Relaxed structures: amorphous Hf86Lu14 oxide

A learned potential made each cell by melting and quenching, and DFT then relaxed it at 0 K.

A cell of the glass, with its volume free (Hf29Lu4O64), relaxed in r2SCAN+rVV10:
97
Lattice="10.6705 0 0 0 10.6705 0 0 0 10.6705" pbc="T T T"
O 6.541 8.895 0
O 1.65 0.017 0.055
Hf 8.582 1.975 0.326
Hf 8.406 9.194 0.303
O 4.212 4.165 0.645
Hf 3.647 2.304 0.682
O 6.111 5.729 0.694
O 3.995 8.757 0.708
O 8.819 7.24 0.962
O 5.019 0.796 1.086
Hf 7.993 5.364 1.131
O 1.611 7.894 1.333
O 7.732 0.362 1.372
O 10.348 2.102 1.393
O 7.204 3.023 1.56
O 1.216 4.916 1.569
Hf 0.036 6.707 1.71
O 10.044 9.652 1.709
Hf 1.074 0.27 2.025
O 2.114 2.007 1.978
Hf 5.353 4.652 2.397
O 9.609 5.088 2.4
Hf 3.34 7.96 2.412
O 4.649 2.747 2.649
Hf 6.45 1.441 2.711
Hf 0.543 3.423 2.716
O 3.885 6.001 2.774
O 2.52 9.86 2.94
O 7.101 5.487 3.024
O 9.997 7.479 3.579
O 4.759 8.625 3.621
O 7.513 8.682 3.65
Hf 9.193 9.711 3.564
O 0.17 0.602 3.8
O 8.07 0.706 3.969
O 2.171 3.607 3.968
O 2.084 7.37 4.006
O 5 0.748 4.15
O 6.792 2.902 4.241
O 9.849 3.496 4.218
Lu 8.762 5.617 4.438
Hf 2.76 5.512 4.515
Hf 3.923 2.472 4.602
O 4.613 4.428 4.71
Hf 3.608 10.036 4.7
O 0.656 5.572 5.002
Hf 6.189 8.198 4.971
O 2.563 1.083 5.134
Hf 8.41 2.312 5.168
O 10.101 9.425 5.307
Hf 0.509 7.703 5.365
O 6.723 6.346 5.68
Hf 0.728 0.341 5.859
O 1.999 9.276 5.867
O 10.409 2.054 6.149
O 3.719 6.33 6.076
O 4.732 9.122 6.106
Hf 0.312 3.975 6.203
O 8.849 4.164 6.332
O 2.268 3.719 6.547
O 9.38 6.941 6.491
O 7.338 8.907 6.545
O 4.636 2.379 6.601
Hf 5.171 4.962 6.672
O 7.701 1.36 6.862
O 1.205 7.218 7.21
Lu 3.292 8.014 7.353
O 6.706 3.93 7.516
Hf 7.525 7.076 7.525
O 10.134 10.522 7.475
O 1.744 1.003 7.735
Hf 8.19 10.228 7.803
Hf 6.071 1.967 8.049
Hf 3.01 2.585 8.034
O 5.609 6.59 8.045
O 10.667 4.712 8.115
O 4.171 4.328 8.328
Hf 8.612 3.899 8.41
Hf 10.371 7.047 8.517
O 6.402 0.027 8.676
O 8.413 5.852 8.825
O 8.573 8.391 8.834
O 3.606 9.536 8.941
Hf 0.379 0.511 9.143
O 4.457 1.657 9.341
O 10.089 2.331 9.256
O 2.923 6.967 9.336
O 0.476 8.885 9.254
O 7.391 2.528 9.441
O 9.016 0.118 9.821
Lu 4.575 5.755 9.837
O 2.208 2.851 9.872
Lu 0.544 4.156 10.196
Hf 2.24 8.628 10.205
Hf 5.088 10.147 10.204
O 0.206 6.327 10.301
O 9.032 4.1 10.589

A cell of the glass, with its volume free (Hf29Lu4O64), relaxed in r2SCAN+rVV10:
97
Lattice="10.6886 0 0 0 10.6886 0 0 0 10.6886" pbc="T T T"
O 0.137 3.105 0.071
Hf 9.292 4.489 0.195
Hf 7.375 9.475 0.171
O 5.818 2.19 0.294
O 1.023 0.132 0.351
O 8.325 0.633 0.367
O 2.929 2.295 0.377
Hf 6.146 6.334 0.379
O 9.129 8.73 0.594
O 0.967 7.855 0.913
O 6.042 8.224 1.145
O 3.921 10.669 1.061
Hf 1.956 6.127 1.372
O 8.136 6.112 1.373
Lu 4.451 3.458 1.558
Hf 7.3 1.72 1.702
O 8.374 3.448 1.687
Hf 2.128 0.824 1.945
O 0.038 5.478 1.874
O 3.591 7.434 2.004
Hf 9.582 7.423 1.982
O 6.581 10.425 1.969
O 5.536 5.472 2.165
Hf 4.572 9.189 2.178
O 3.046 4.765 2.416
O 0.49 1.104 3.022
O 3.416 2.041 2.988
O 6.07 2.819 2.998
Lu 7.36 4.835 3.091
O 2.576 9.804 3.079
O 8.075 8.089 3.348
O 8.06 1.162 3.606
O 1.8 6.483 3.565
Hf 3.956 6.136 3.669
O 10.516 8.139 3.653
O 9.099 5.815 3.936
Hf 7.443 9.913 3.889
O 5.465 9.25 3.956
Hf 0.305 5.158 4.131
O 1.438 3.562 4.31
Hf 1.648 8.517 4.327
O 5.689 6.642 4.687
Hf 0.267 1.89 4.789
Hf 3.319 2.806 4.792
Hf 6.69 2.126 4.952
O 3.395 7.733 4.977
O 6.949 4.122 5.084
O 4.065 4.684 5.107
O 9.818 3.51 5.231
Hf 9.067 7.359 5.264
O 8.75 9.35 5.446
O 6.603 0.078 5.558
O 4.882 2.01 5.637
O 2.05 1.505 5.694
O 0.352 6.473 5.718
Hf 5.174 8.383 5.755
O 0.993 9.493 5.968
O 9.949 1.064 6.323
Hf 5.824 5.266 6.269
O 7.502 6.732 6.402
O 7.525 2.095 6.852
O 3.973 9.534 6.978
Hf 9.881 9.868 7.033
Lu 2.308 0.096 7.289
Hf 9.245 3.115 7.251
O 6.351 8.987 7.346
O 9.654 5.049 7.418
O 4.721 6.884 7.385
O 9.651 7.78 7.472
Hf 6.729 0.306 7.614
O 7.228 4.631 7.652
O 4.771 4.286 7.822
Hf 0.529 6.276 7.823
O 1.918 4.771 7.996
O 0.212 2.48 8.262
Hf 8.205 6.356 8.362
O 8.517 10.583 8.433
O 5.539 1.702 8.505
O 2.84 1.715 8.642
O 0.515 10.136 8.603
Hf 4.85 8.6 8.702
Hf 3.66 5.631 8.846
O 1.907 7.453 8.768
Hf 6.327 3.505 9.093
O 8.498 2.969 9.354
O 3.234 9.811 9.42
Hf 1.698 3.209 9.472
O 7.045 7.676 9.541
O 9.983 6.036 9.611
O 5.845 10.189 9.585
Lu 9.994 1.132 9.875
Hf 4.232 1.004 9.976
O 7.459 5.126 9.993
O 4.416 7.126 10.03
Hf 1.447 9.07 10.055
O 5.002 4.655 10.279
O 2.365 5.017 10.427

A cell of the glass, with its volume free (Hf29Lu4O64), relaxed in r2SCAN+rVV10:
97
Lattice="10.4456 0 0 0 10.4456 0 0 0 10.4456" pbc="T T T"
O 7.109 1.063 0.09
O 2.479 4.77 0.337
Hf 5.35 2.014 0.52
O 6.519 3.766 0.608
O 6.693 8.813 0.633
O 3.039 1.823 0.759
O 9.003 7.243 0.878
Lu 1.027 9.05 0.932
Hf 8.571 3.481 1.049
O 4.877 6.322 0.979
O 3.083 9.643 0.976
O 10.017 1.986 1.099
Hf 1.403 3.129 1.113
O 1.475 6.887 1.126
O 9.485 9.92 1.229
O 10.363 4.489 1.3
Hf 4.756 8.551 1.334
Hf 8.045 8.72 2.017
O 5.242 0.059 2.057
Hf 3.109 5.777 2.097
O 1.249 0.413 2.404
O 8.195 4.934 2.517
Lu 10.174 6.263 2.517
Hf 3.252 0.684 2.556
O 4.881 2.301 2.596
O 8.075 2.37 2.748
O 2.6 3.787 2.7
O 3.434 7.698 2.717
Hf 9.744 0.893 2.887
O 6.044 7.974 3.229
O 7.914 10.307 3.233
O 4.807 5.214 3.337
Hf 6.689 5.978 3.26
O 8.439 7.331 3.502
Hf 6.496 1.28 3.593
O 0.392 8.258 3.616
O 0.161 2.553 3.811
O 2.056 6.048 3.924
O 3.354 9.845 4.027
Hf 4.075 3.505 4.136
Hf 2.289 8.189 4.378
O 2.918 1.784 4.65
Lu 8.884 3.732 4.636
O 10.037 5.652 4.738
O 5.919 2.956 4.793
O 10.013 0.346 4.869
O 5.561 0.155 5.021
O 7.243 5.391 5.002
O 7.892 1.659 5.306
Hf 9.535 7.656 5.342
Hf 5.884 8.605 5.283
Hf 0.981 1.626 5.571
O 7.824 8.883 5.592
Hf 1.403 5.323 5.734
O 3.297 4.433 5.779
O 3.8 8.351 5.881
O 1.754 10.134 5.977
Hf 3.741 0.273 6.147
O 0.351 3.571 6.101
O 1.165 7.324 6.077
Hf 8.699 0.123 6.468
O 5.813 6.977 6.566
Hf 6.626 2.466 6.737
O 9.976 9.06 6.83
O 4.693 1.975 6.949
O 8.319 3.826 6.866
Hf 7.212 5.59 7.035
O 8.837 6.767 7.131
O 5.585 9.428 7.319
O 10.051 1.411 7.422
O 2.374 1.962 7.393
O 5.821 4.17 7.574
Hf 3.699 3.754 7.69
O 7.343 0.932 7.842
Hf 1.276 8.998 7.769
O 1.747 4.755 7.854
Hf 4.329 7.766 7.863
O 3.137 9.89 8.011
Hf 10.292 3.5 8.171
O 2.402 7.425 8.328
O 4.162 5.749 8.532
O 8.295 9.229 8.967
O 10.064 5.407 9.108
O 7.118 6.086 9.131
Hf 6.323 9.938 9.211
Hf 2.655 1.063 9.265
Hf 8.866 7.278 9.265
O 0.33 7.908 9.401
O 1.173 2.663 9.549
O 8.858 2.996 9.502
Hf 1.473 6.076 9.537
O 0.992 10.338 9.461
O 4.721 0.722 9.558
O 4.437 3.319 9.586
Lu 9.248 0.813 9.74
O 4.868 8.416 9.652
Hf 5.495 5.142 9.907
